Relaxed structures: I41/amd TiO2(112) on I41/a BaWO4(001)

1 cell of TiO2(112) on 1 of BaWO4(001), with [11-1] along [100]; the film is strained by +4.8% and +2.7% in the plane and −4.2% along its normal. The learned potential PET-MAD placed the film on the substrate, for up to three pairs of terminations. DFT then relaxed up to 6 Å on each side of the interface, with the rest of the substrate held and the rest of the film rigid, and the same atoms of each slab alone.

The interface (6 Ba, 56 O, 16 Ti and 6 W atoms), relaxed in r2SCAN+rVV10:
84
Lattice="5.609 0 0 0 5.609 0 0 0 50.4" pbc="T T F"
O 4.385 2.014 7.172
O 1.208 3.602 7.172
Ba 2.805 5.607 8.092
W 5.605 2.802 8.177
O 0.81 1.493 9.111
O 4.795 4.106 9.122
O 3.533 1.507 10.248
O 2.076 4.098 10.246
Ba 0.001 0 11.234
W 2.805 2.803 11.236
O 1.509 2.088 12.233
O 4.1 3.521 12.233
O 4.1 0.717 13.373
O 1.509 4.892 13.373
W 2.804 0 14.373
Ba 0 2.804 14.373
O 2.088 1.295 15.373
O 3.521 4.314 15.373
O 4.892 1.295 16.514
O 0.717 4.314 16.514
W 0 0 17.514
Ba 2.804 2.804 17.514
O 1.295 0.717 18.513
O 4.314 4.892 18.513
O 4.314 2.088 19.654
O 1.295 3.521 19.654
W 5.607 2.811 20.639
Ba 2.798 5.598 20.722
O 0.738 1.527 21.624
O 4.915 4.126 21.619
O 3.541 1.597 22.887
O 2.112 4.031 23.124
Ba 5.577 0.062 23.698
W 2.867 2.734 24.089
O 4.206 3.428 25.031
O 1.698 1.781 25.086
O 3.881 0.377 25.808
O 1.013 4.757 25.851
Ti 2.236 0.344 26.681
Ti 4.995 4.788 26.826
O 3.077 4.638 27.695
O 0.242 0.464 27.761
O 2.327 1.854 27.953
O 5.127 3.221 27.967
Ti 3.388 3.178 28.934
Ti 0.595 1.911 28.96
O 1.617 3.297 29.845
O 4.413 1.808 29.855
O 0.904 0.522 30.307
O 3.699 4.597 30.277
Ti 4.726 0.398 31.172
Ti 1.927 4.697 31.183
O 2.97 0.484 32.1
O 0.156 4.595 32.082
O 5.034 1.812 32.497
O 2.236 3.302 32.511
Ti 3.276 1.893 33.417
Ti 0.465 3.203 33.407
O 1.504 1.79 34.317
O 4.318 3.288 34.334
O 3.585 0.497 34.746
O 0.774 4.616 34.732
Ti 1.813 0.398 35.642
Ti 4.624 4.697 35.652
O 0.057 0.484 36.569
O 2.852 4.595 36.552
O 2.122 1.812 36.967
O 4.933 3.302 36.981
Ti 0.363 1.893 37.887
Ti 3.161 3.203 37.877
O 4.217 1.775 38.774
O 1.415 3.317 38.782
O 0.711 0.497 39.197
O 3.511 4.607 39.191
Ti 4.531 0.303 40.098
Ti 1.73 4.796 40.102
O 2.832 0.49 41.078
O 0.026 4.607 41.075
O 4.963 1.727 41.337
O 2.157 3.374 41.339
Ti 3.036 2.138 42.269
Ti 0.231 2.961 42.265
O 1.503 1.955 43.233
O 4.306 3.15 43.23

The strained slab of I41/amd TiO2(112) alone (32 O and 16 Ti atoms), relaxed in r2SCAN+rVV10:
48
Lattice="5.609 0 0 0 5.609 0 0 0 30.72" pbc="T T F"
O 3.64 0.315 6.649
O 0.833 4.791 6.647
Ti 2.103 0.18 7.607
Ti 4.908 4.923 7.609
O 0.147 0.537 8.577
O 2.95 4.56 8.57
O 2.276 1.825 8.789
O 5.083 3.276 8.791
Ti 0.589 1.973 9.789
Ti 3.391 3.128 9.783
O 4.399 1.806 10.693
O 1.6 3.291 10.698
O 0.898 0.52 11.118
O 3.699 4.589 11.107
Ti 4.742 0.4 12.003
Ti 1.943 4.699 12.014
O 2.986 0.485 12.931
O 0.172 4.596 12.913
O 5.051 1.814 13.328
O 2.252 3.304 13.342
Ti 3.292 1.895 14.248
Ti 0.481 3.205 14.238
O 1.52 1.792 15.148
O 4.334 3.29 15.165
O 3.601 0.499 15.577
O 0.79 4.618 15.563
Ti 1.829 0.4 16.473
Ti 4.64 4.699 16.483
O 0.073 0.485 17.4
O 2.868 4.596 17.383
O 2.138 1.814 17.797
O 4.949 3.304 17.812
Ti 0.379 1.895 18.718
Ti 3.177 3.205 18.708
O 4.233 1.777 19.605
O 1.431 3.319 19.612
O 0.727 0.499 20.028
O 3.528 4.609 20.022
Ti 4.548 0.305 20.929
Ti 1.746 4.798 20.933
O 2.848 0.492 21.909
O 0.042 4.609 21.906
O 4.979 1.728 22.168
O 2.174 3.376 22.17
Ti 3.052 2.14 23.1
Ti 0.247 2.963 23.096
O 1.519 1.956 24.063
O 4.322 3.152 24.061
